Relaxed structures: R-3m ScAlCO(01-12) on Fm-3m BaS(100)

3 cells of ScAlCO(01-12) on 5 of BaS(100), with [01-1-1] along [01-3]; the film is strained by +3.0% and −0.9% in the plane and −0.3% along its normal. The learned potential PET-MAD placed the film on the substrate, for up to three pairs of terminations. DFT then relaxed up to 6 Å on each side of the interface, with the rest of the substrate held and the rest of the film rigid, and the same atoms of each slab alone.

The interface (48 Al, 30 Ba, 48 C, 48 O, 30 S and 48 Sc atoms), relaxed in r2SCAN+rVV10:
252
Lattice="4.517 9.034 0 -9.034 4.517 0 0 0 53.76" pbc="T T F"
Ba -2.255 2.259 6.898
S -9.032 4.519 6.904
S -4.515 4.519 6.904
S 0.002 4.519 6.904
Ba -6.772 6.776 6.898
Ba -2.255 6.776 6.898
Ba 2.262 6.776 6.898
S -4.515 9.036 6.904
S 0.002 9.036 6.904
Ba -2.255 11.293 6.898
S -2.257 2.264 10.029
Ba -9.03 4.521 10.038
Ba -4.513 4.521 10.038
Ba 0.004 4.521 10.038
S -6.774 6.781 10.029
S -2.257 6.781 10.029
S 2.26 6.781 10.029
Ba -4.513 9.038 10.038
Ba 0.004 9.038 10.038
S -2.257 11.298 10.029
S 0 0 13.246
Ba -2.259 2.259 13.246
S -4.517 4.517 13.246
S 0 4.517 13.246
Ba -6.775 6.776 13.246
Ba -2.259 6.776 13.246
Ba 2.259 6.776 13.246
S -4.517 9.034 13.246
S 0 9.034 13.246
Ba -2.258 11.293 13.246
Ba 0 0 16.44
S -2.259 2.259 16.44
Ba -4.517 4.517 16.44
Ba 0 4.517 16.44
S -6.775 6.776 16.44
S -2.259 6.776 16.44
S 2.259 6.776 16.44
Ba -4.517 9.034 16.44
Ba 0 9.034 16.44
S -2.258 11.293 16.44
S -0.005 9.034 19.548
Ba -2.247 2.265 19.623
Ba -2.245 6.76 19.606
Ba 2.235 6.76 19.603
S -4.527 9.014 19.59
Ba -2.253 11.322 19.635
S -4.496 4.529 19.724
S 0.004 4.497 19.658
Ba -6.788 6.719 19.704
S 4.491 9.001 19.739
Ba -4.53 8.988 22.642
Ba 0.103 9.189 22.635
S -2.222 2.235 22.744
S 2.059 6.654 22.736
S -2.174 6.946 22.75
S -2.227 11.322 22.745
Ba -0.058 4.389 22.846
S -6.724 6.673 22.918
Ba -4.547 4.456 23.025
Ba -4.52 13.472 22.993
Al -1.751 7.718 24.966
Al 1.391 6.43 25.073
O -0.838 9.305 25.192
O -4.198 11.107 25.427
O 2.141 8.031 25.469
Al -4.917 9.509 25.616
C -0.566 6.299 25.683
C -3.505 8.225 25.731
C 2.245 4.779 25.767
Sc -6.14 6.992 26.241
Sc -2.294 10.475 26.194
Sc 0.818 9.266 26.437
Sc 0.067 4.137 26.456
Sc -2.887 5.546 26.465
Sc 3.915 8.036 26.584
C 0.862 1.885 27
C -5.079 5.053 26.957
C -2.093 3.546 27.052
O -0.341 10.823 27.373
O -3.246 12.294 27.531
O 2.64 9.407 27.603
Al -4.048 3.405 27.714
Al -0.532 6.604 27.71
Al -3.552 8.104 27.734
Al -1.032 1.954 27.798
Al -6.993 4.875 27.761
Al 2.429 5.102 27.771
O 3.266 6.737 28.073
O 0.237 8.216 28.098
O -2.712 9.687 28.133
C -2.447 6.551 28.444
C -5.462 8.09 28.441
C 0.554 5.062 28.486
Sc -4.689 5.891 29.111
Sc 1.352 2.838 29.152
Sc -1.675 4.371 29.164
Sc 2.117 8.188 29.199
Sc -0.849 9.812 29.156
Sc -3.86 11.179 29.151
C -0.853 2.222 29.821
C -3.909 3.656 29.772
C -6.874 5.224 29.793
O 3.977 8.112 30.256
O 0.975 9.615 30.274
O -2.062 11.141 30.279
Al -2.288 6.898 30.445
Al -5.3 8.394 30.448
Al 0.719 5.377 30.463
Al 0.257 0.677 30.595
Al -2.75 2.184 30.6
Al -5.767 3.701 30.598
O 1.528 6.981 30.809
O -1.483 8.486 30.809
O -4.494 9.992 30.809
C 1.842 3.862 31.237
C -1.169 5.368 31.237
C -4.18 6.873 31.237
Sc -0.379 3.171 31.908
Sc -3.39 4.677 31.908
Sc -6.401 6.183 31.908
Sc 3.384 6.936 31.908
Sc 0.372 8.441 31.908
Sc -2.639 9.947 31.908
C 0.406 0.978 32.58
C -2.605 2.484 32.58
C -5.617 3.99 32.58
O 2.227 8.398 33.007
O -0.785 9.904 33.007
O -3.796 11.409 33.007
Al 1.991 4.168 33.226
Al -1.02 5.674 33.226
Al -4.031 7.179 33.226
Al -1.478 0.958 33.365
Al -4.49 2.464 33.365
Al -7.501 3.97 33.365
O 2.802 5.763 33.583
O -0.209 7.269 33.583
O -3.221 8.775 33.583
C 0.104 4.151 34.011
C -2.907 5.656 34.011
C -5.918 7.162 34.011
Sc 0.895 1.954 34.682
Sc -2.116 3.46 34.682
Sc -5.128 4.965 34.682
Sc 1.646 7.224 34.682
Sc -1.366 8.729 34.682
Sc -4.377 10.235 34.682
C -1.332 1.266 35.354
C -4.343 2.772 35.354
C -7.354 4.278 35.354
O 3.5 7.181 35.782
O 0.489 8.686 35.782
O -2.522 10.192 35.782
Al 0.254 4.456 36
Al -2.758 5.962 36
Al -5.769 7.468 36
Al 4.312 8.775 36.139
Al 1.301 10.281 36.139
Al -1.711 11.786 36.139
O 1.064 6.052 36.357
O -1.947 7.557 36.357
O -4.959 9.063 36.357
C 1.378 2.933 36.785
C -1.633 4.439 36.785
C -4.645 5.944 36.785
Sc -0.843 2.242 37.456
Sc -3.854 3.748 37.456
Sc -6.866 5.254 37.456
Sc 2.919 6.007 37.456
Sc -0.092 7.512 37.456
Sc -3.104 9.018 37.456
C -0.058 0.049 38.128
C -3.07 1.555 38.128
C -6.081 3.06 38.128
O 1.762 7.469 38.556
O -1.249 8.975 38.556
O -4.26 10.48 38.556
Al 1.527 3.239 38.774
Al -1.484 4.745 38.774
Al -4.496 6.25 38.774
Al 2.574 9.063 38.913
Al -0.437 10.569 38.913
Al -3.449 12.075 38.913
O 2.337 4.834 39.132
O -0.674 6.34 39.132
O -3.685 7.846 39.132
C -0.36 3.221 39.559
C -3.371 4.727 39.559
C -6.383 6.233 39.559
Sc 0.43 1.025 40.231
Sc -2.581 2.531 40.231
Sc -5.592 4.036 40.231
Sc 1.181 6.295 40.23
Sc -1.83 7.801 40.23
Sc -4.841 9.306 40.23
C 2.721 9.372 40.902
C -0.291 10.877 40.902
C -3.302 12.383 40.902
O 3.036 6.252 41.33
O 0.024 7.758 41.33
O -2.987 9.263 41.33
Al -0.211 3.528 41.548
Al -3.222 5.033 41.548
Al -6.234 6.539 41.548
Al 3.848 7.846 41.687
Al 0.836 9.352 41.687
Al -2.175 10.857 41.687
O 0.593 5.128 41.889
O -2.418 6.633 41.889
O -5.429 8.139 41.889
C 0.923 2.022 42.329
C -2.089 3.528 42.329
C -5.1 5.034 42.329
Sc -1.29 1.341 42.986
Sc -4.301 2.847 42.986
Sc -7.313 4.353 42.986
Sc 2.415 5.004 42.971
Sc -0.597 6.51 42.971
Sc -3.608 8.016 42.971
C 3.995 8.156 43.689
C 0.984 9.661 43.689
C -2.028 11.167 43.689
O 1.291 6.52 44.078
O -1.72 8.026 44.078
O -4.731 9.531 44.078
Al 1.056 2.279 44.364
Al -1.955 3.785 44.364
Al -4.966 5.29 44.364
Al 2.107 8.144 44.409
Al -0.904 9.65 44.409
Al -3.915 11.156 44.409
O 1.859 3.894 44.672
O -1.152 5.399 44.672
O -4.163 6.905 44.672
C -0.872 2.185 45.092
C -3.883 3.691 45.092
C -6.894 5.197 45.092
Sc 0.004 0.167 45.741
Sc -3.007 1.673 45.741
Sc -6.018 3.179 45.741
Sc 0.756 5.451 45.746
Sc -2.255 6.957 45.746
Sc -5.266 8.463 45.746
C 2.221 8.379 46.441
C -0.79 9.885 46.441
C -3.801 11.391 46.441
O 2.557 5.288 46.787
O -0.455 6.794 46.787
O -3.466 8.299 46.787
Al 3.35 6.874 46.88
Al 0.338 8.38 46.88
Al -2.673 9.886 46.88

The strained slab of R-3m ScAlCO(01-12) alone (48 Al, 48 C, 48 O and 48 Sc atoms), relaxed in r2SCAN+rVV10:
192
Lattice="4.517 9.034 0 -9.034 4.517 0 0 0 35.84" pbc="T T F"
Al 1.218 6.363 7.121
Al -1.79 7.867 7.12
Al -4.805 9.374 7.119
O 2.01 7.948 7.221
O -0.995 9.451 7.219
O -4.013 10.96 7.217
C 2.338 4.839 7.543
C -0.674 6.34 7.543
C -3.681 7.855 7.543
Sc 0.041 4.008 8.245
Sc -2.969 5.513 8.246
Sc -5.981 7.02 8.246
Sc 3.814 7.789 8.25
Sc -2.212 10.792 8.248
Sc 0.807 9.301 8.251
C 0.913 1.985 8.893
C -2.1 3.489 8.893
C -5.109 4.999 8.893
O 2.702 9.325 9.339
O -0.314 10.832 9.337
O -3.32 12.335 9.336
Al -1.013 1.895 9.633
Al -4.027 3.401 9.632
Al -7.036 4.906 9.631
Al 2.458 5.075 9.566
Al -0.554 6.582 9.566
Al -3.566 8.086 9.567
O 3.271 6.698 9.916
O 0.259 8.206 9.914
O -2.754 9.709 9.919
C 0.563 5.052 10.294
C -2.448 6.557 10.294
C -5.46 8.062 10.294
Sc 1.342 2.844 10.993
Sc -1.67 4.349 10.993
Sc -4.681 5.855 10.993
Sc 2.14 8.201 11.015
Sc -0.87 9.71 11.016
Sc -3.879 11.218 11.017
C -0.872 2.177 11.659
C -3.884 3.681 11.659
C -6.896 5.185 11.659
O 3.97 8.099 12.105
O 0.961 9.604 12.104
O -2.05 11.11 12.106
Al 0.721 5.37 12.293
Al -2.29 6.876 12.293
Al -5.301 8.382 12.293
Al 0.255 0.667 12.451
Al -2.756 2.172 12.451
Al -5.767 3.678 12.451
O 1.528 6.968 12.656
O -1.483 8.474 12.656
O -4.495 9.98 12.656
C 1.842 3.85 13.084
C -1.169 5.355 13.084
C -4.181 6.861 13.084
Sc -0.379 3.159 13.756
Sc -3.39 4.665 13.756
Sc -6.402 6.17 13.756
Sc 3.383 6.923 13.755
Sc 0.372 8.429 13.755
Sc -2.64 9.934 13.755
C 0.406 0.966 14.427
C -2.606 2.471 14.427
C -5.617 3.977 14.427
O 2.226 8.386 14.855
O -0.785 9.891 14.855
O -3.796 11.397 14.855
Al 1.991 4.156 15.073
Al -1.02 5.661 15.073
Al -4.032 7.167 15.073
Al -1.479 0.946 15.212
Al -4.49 2.452 15.212
Al -7.501 3.957 15.212
O 2.801 5.751 15.431
O -0.21 7.257 15.431
O -3.221 8.762 15.431
C 0.104 4.138 15.858
C -2.907 5.644 15.858
C -5.919 7.149 15.858
Sc 0.894 1.942 16.53
Sc -2.117 3.447 16.53
Sc -5.128 4.953 16.53
Sc 1.645 7.211 16.529
Sc -1.366 8.717 16.529
Sc -4.378 10.223 16.529
C -1.332 1.254 17.201
C -4.344 2.76 17.201
C -7.355 4.265 17.201
O 3.5 7.168 17.629
O 0.488 8.674 17.629
O -2.523 10.18 17.629
Al 0.253 4.444 17.848
Al -2.758 5.95 17.848
Al -5.77 7.455 17.848
Al 4.312 8.763 17.986
Al 1.3 10.268 17.986
Al -1.711 11.774 17.986
O 1.063 6.039 18.205
O -1.948 7.545 18.205
O -4.959 9.051 18.205
C 1.377 2.921 18.632
C -1.634 4.426 18.632
C -4.645 5.932 18.632
Sc -0.844 2.23 19.304
Sc -3.855 3.736 19.304
Sc -6.866 5.241 19.304
Sc 2.919 5.994 19.303
Sc -0.093 7.5 19.303
Sc -3.104 9.005 19.303
C -0.059 0.037 19.975
C -3.07 1.542 19.975
C -6.082 3.048 19.975
O 1.762 7.457 20.403
O -1.25 8.962 20.403
O -4.261 10.468 20.403
Al 1.526 3.227 20.622
Al -1.485 4.732 20.622
Al -4.496 6.238 20.622
Al 2.574 9.051 20.76
Al -0.438 10.557 20.76
Al -3.449 12.062 20.76
O 2.337 4.822 20.979
O -0.674 6.328 20.979
O -3.686 7.833 20.979
C -0.36 3.209 21.407
C -3.372 4.715 21.407
C -6.383 6.22 21.407
Sc 0.43 1.013 22.078
Sc -2.581 2.518 22.078
Sc -5.593 4.024 22.078
Sc 1.181 6.282 22.078
Sc -1.831 7.788 22.078
Sc -4.842 9.294 22.078
C 2.72 9.359 22.749
C -0.291 10.865 22.749
C -3.302 12.37 22.749
O 3.035 6.239 23.177
O 0.024 7.745 23.177
O -2.987 9.251 23.177
Al -0.211 3.515 23.396
Al -3.223 5.021 23.396
Al -6.234 6.526 23.396
Al 3.847 7.834 23.534
Al 0.836 9.339 23.534
Al -2.176 10.845 23.534
O 0.593 5.115 23.736
O -2.418 6.621 23.736
O -5.43 8.127 23.736
C 0.922 2.01 24.176
C -2.089 3.515 24.176
C -5.101 5.021 24.176
Sc -1.29 1.329 24.833
Sc -4.302 2.835 24.833
Sc -7.313 4.34 24.833
Sc 2.414 4.992 24.818
Sc -0.597 6.498 24.818
Sc -3.608 8.003 24.818
C 3.994 8.143 25.536
C 0.983 9.649 25.536
C -2.028 11.155 25.536
O 1.291 6.508 25.925
O -1.72 8.013 25.925
O -4.732 9.519 25.925
Al 1.056 2.267 26.211
Al -1.955 3.772 26.211
Al -4.967 5.278 26.211
Al 2.107 8.132 26.257
Al -0.904 9.638 26.257
Al -3.916 11.143 26.257
O 1.859 3.881 26.519
O -1.152 5.387 26.519
O -4.164 6.892 26.519
C -0.872 2.173 26.939
C -3.883 3.679 26.939
C -6.895 5.184 26.939
Sc 0.004 0.155 27.589
Sc -3.007 1.661 27.589
Sc -6.019 3.166 27.589
Sc 0.756 5.439 27.593
Sc -2.255 6.945 27.593
Sc -5.267 8.45 27.593
C 2.221 8.367 28.288
C -0.791 9.873 28.288
C -3.802 11.378 28.288
O 2.556 5.275 28.634
O -0.455 6.781 28.634
O -3.466 8.287 28.634
Al 3.349 6.862 28.727
Al 0.338 8.367 28.727
Al -2.673 9.873 28.727
